Relaxed surfaces of RhCu5As6Ca6 (P-62m)

Miller indices refer to the conventional cell with roughly a = 7.2 Å, c = 8.2 Å. A slab's termination, or an adsorbate's site, needn't be the most stable one. Unless it was free, the lattice is the bulk crystal's, which may come from another functional.

A (11-22) slab with C added as an adsorbate (18 As, 1 C, 18 Ca, 15 Cu and 3 Rh atoms), relaxed in r2SCAN with the first 30 atoms held:
55
Lattice="10.867 0 0 0 12.3775 0 0 0 21.3198" pbc="T T F"
As 9.214 4.084 6.334
As 9.214 8.293 6.334
As 9.301 0 6.358
Cu 3.628 2.062 6.392
Cu 3.611 6.189 6.425
Cu 3.628 10.315 6.392
Ca 0.557 2.031 6.756
Ca 6.208 4.169 6.833
Ca 0.528 6.189 6.807
Ca 6.208 8.209 6.833
Ca 0.557 10.346 6.756
As 3.005 0 7.017
Ca 6.188 0 6.978
Cu 8.438 2.034 7.103
As 3.042 4.12 7.056
Rh 8.381 6.189 7.091
As 3.042 8.257 7.056
Cu 8.438 10.343 7.103
Cu 1.508 0 8.981
As 6.967 2.106 8.952
Cu 1.522 4.113 8.965
As 6.918 6.189 9.008
Cu 1.522 8.264 8.965
As 6.967 10.271 8.952
Ca 3.875 2.008 9.406
Ca 9.285 4.181 9.385
Ca 9.285 8.196 9.385
Ca 3.875 10.37 9.406
Ca 9.222 0 9.457
Ca 3.812 6.189 9.478
As 0.793 6.189 9.841
As 0.811 2.067 9.864
Cu 6.16 4.127 9.924
Cu 6.16 8.251 9.924
As 0.811 10.311 9.864
Rh 6.073 0 9.984
Cu 10.048 2.056 11.628
Cu 10.024 6.189 11.625
Cu 10.049 10.322 11.629
As 4.694 4.158 11.782
As 4.694 8.219 11.783
As 4.477 0 11.867
Ca 1.394 0 12.001
Ca 7.104 1.975 12.112
Ca 1.318 4.145 12.051
Ca 1.318 8.232 12.051
Ca 7.104 10.403 12.112
Ca 7.146 6.189 12.245
Cu 3.96 2.114 12.421
As 9.18 4.11 12.412
As 9.18 8.268 12.412
Cu 3.959 10.263 12.42
As 9.29 0 12.525
Rh 3.732 6.189 12.657
C 2.229 6.189 13.377

A (11-22) slab with C added as an adsorbate (18 As, 1 C, 18 Ca, 15 Cu and 3 Rh atoms), relaxed in r2SCAN with the first 30 atoms held:
55
Lattice="10.867 0 0 0 12.3775 0 0 0 21.3198" pbc="T T F"
As 9.214 4.084 6.334
As 9.214 8.293 6.334
As 9.301 0 6.358
Cu 3.628 2.062 6.392
Cu 3.611 6.189 6.425
Cu 3.628 10.315 6.392
Ca 0.557 2.031 6.756
Ca 6.208 4.169 6.833
Ca 0.528 6.189 6.807
Ca 6.208 8.209 6.833
Ca 0.557 10.346 6.756
As 3.005 0 7.017
Ca 6.188 0 6.978
Cu 8.438 2.034 7.103
As 3.042 4.12 7.056
Rh 8.381 6.189 7.091
As 3.042 8.257 7.056
Cu 8.438 10.343 7.103
Cu 1.508 0 8.981
As 6.967 2.106 8.952
Cu 1.522 4.113 8.965
As 6.918 6.189 9.008
Cu 1.522 8.264 8.965
As 6.967 10.271 8.952
Ca 3.875 2.008 9.406
Ca 9.285 4.181 9.385
Ca 9.285 8.196 9.385
Ca 3.875 10.37 9.406
Ca 9.222 0 9.457
Ca 3.812 6.189 9.478
As 0.785 6.188 9.844
As 0.797 2.067 9.865
Cu 6.312 4.127 9.881
As 0.829 10.314 9.884
Cu 6.112 8.264 9.995
Rh 6.05 12.362 10.022
As 4.701 4.097 11.466
Cu 10.015 2.068 11.623
Cu 9.987 6.192 11.621
Cu 10.069 10.308 11.641
As 4.537 8.161 11.836
As 4.459 0.225 11.946
Ca 1.376 0.031 12.018
Ca 1.404 8.186 11.99
Ca 7.082 1.95 12.114
Ca 1.25 4.162 12.051
Ca 7.121 10.393 12.101
Ca 7.05 6.226 12.24
Cu 4.054 10.376 12.31
As 9.113 4.124 12.404
As 9.197 8.26 12.436
As 9.282 12.373 12.518
Rh 3.822 5.925 12.738
Cu 3.774 2.288 12.783
C 3.546 4.122 13.165

A (11-22) slab (18 As, 18 Ca, 15 Cu and 3 Rh atoms), relaxed in HSE06+D4 with the first 30 atoms held:
54
Lattice="10.867 0 0 0 12.3775 0 0 0 21.3198" pbc="T T F"
As 9.214 4.084 6.334
As 9.214 8.293 6.334
As 9.301 0 6.358
Cu 3.628 2.062 6.392
Cu 3.611 6.189 6.425
Cu 3.628 10.315 6.392
Ca 0.557 2.031 6.756
Ca 6.208 4.169 6.833
Ca 0.528 6.189 6.807
Ca 6.208 8.209 6.833
Ca 0.557 10.346 6.756
As 3.005 0 7.017
Ca 6.188 0 6.978
Cu 8.438 2.034 7.103
As 3.042 4.12 7.056
Rh 8.381 6.189 7.091
As 3.042 8.257 7.056
Cu 8.438 10.343 7.103
Cu 1.508 0 8.981
As 6.967 2.106 8.952
Cu 1.522 4.113 8.965
As 6.918 6.189 9.008
Cu 1.522 8.264 8.965
As 6.967 10.271 8.952
Ca 3.875 2.008 9.406
Ca 9.285 4.181 9.385
Ca 9.285 8.196 9.385
Ca 3.875 10.37 9.406
Ca 9.222 0 9.457
Ca 3.812 6.189 9.478
As 0.763 6.189 9.819
Rh 6.105 0 9.932
As 0.787 2.067 9.853
As 0.787 10.311 9.853
Cu 6.154 4.112 9.956
Cu 6.154 8.265 9.956
Cu 10.033 2.078 11.614
As 4.463 4.201 11.617
Cu 9.969 6.189 11.595
As 4.463 8.176 11.617
Cu 10.033 10.299 11.614
As 4.434 0 11.763
Ca 1.346 0 11.964
Ca 1.358 4.21 11.95
Ca 1.358 8.168 11.95
Ca 7.081 1.955 12.06
Ca 7.081 10.422 12.06
Ca 7.016 6.189 12.232
As 9.135 4.122 12.421
As 9.135 8.256 12.421
As 9.262 0 12.52
Cu 3.932 2.128 12.474
Cu 3.932 10.25 12.474
Rh 3.956 6.189 12.745

A (11-22) slab with C added as an adsorbate (18 As, 1 C, 18 Ca, 15 Cu and 3 Rh atoms), relaxed in HSE06+D4 with the first 30 atoms held:
55
Lattice="10.867 0 0 0 12.3775 0 0 0 21.3198" pbc="T T F"
As 9.214 4.084 6.334
As 9.214 8.293 6.334
As 9.301 0 6.358
Cu 3.628 2.062 6.392
Cu 3.611 6.189 6.425
Cu 3.628 10.315 6.392
Ca 0.557 2.031 6.756
Ca 6.208 4.169 6.833
Ca 0.528 6.189 6.807
Ca 6.208 8.209 6.833
Ca 0.557 10.346 6.756
As 3.005 0 7.017
Ca 6.188 0 6.978
Cu 8.438 2.034 7.103
As 3.042 4.12 7.056
Rh 8.381 6.189 7.091
As 3.042 8.257 7.056
Cu 8.438 10.343 7.103
Cu 1.508 0 8.981
As 6.967 2.106 8.952
Cu 1.522 4.113 8.965
As 6.918 6.189 9.008
Cu 1.522 8.264 8.965
As 6.967 10.271 8.952
Ca 3.875 2.008 9.406
Ca 9.285 4.181 9.385
Ca 9.285 8.196 9.385
Ca 3.875 10.37 9.406
Ca 9.222 0 9.457
Ca 3.812 6.189 9.478
As 0.784 6.189 9.838
Rh 6.078 0 9.942
As 0.798 2.068 9.856
Cu 6.171 4.131 9.934
Cu 6.17 8.247 9.934
As 0.798 10.309 9.857
Cu 9.994 2.058 11.6
Cu 9.96 6.189 11.595
Cu 9.994 10.319 11.6
As 4.617 4.162 11.743
As 4.618 8.215 11.743
As 4.386 0 11.751
Ca 1.326 0 11.958
Ca 1.229 4.138 12.003
Ca 1.229 8.239 12.003
Ca 7.064 1.956 12.085
Ca 7.064 10.422 12.085
Ca 7.088 6.189 12.208
Cu 3.933 2.107 12.44
As 9.095 4.11 12.377
As 9.095 8.267 12.377
Cu 3.932 10.27 12.44
As 9.237 0 12.51
Rh 3.654 6.189 12.623
C 2.18 6.189 13.33
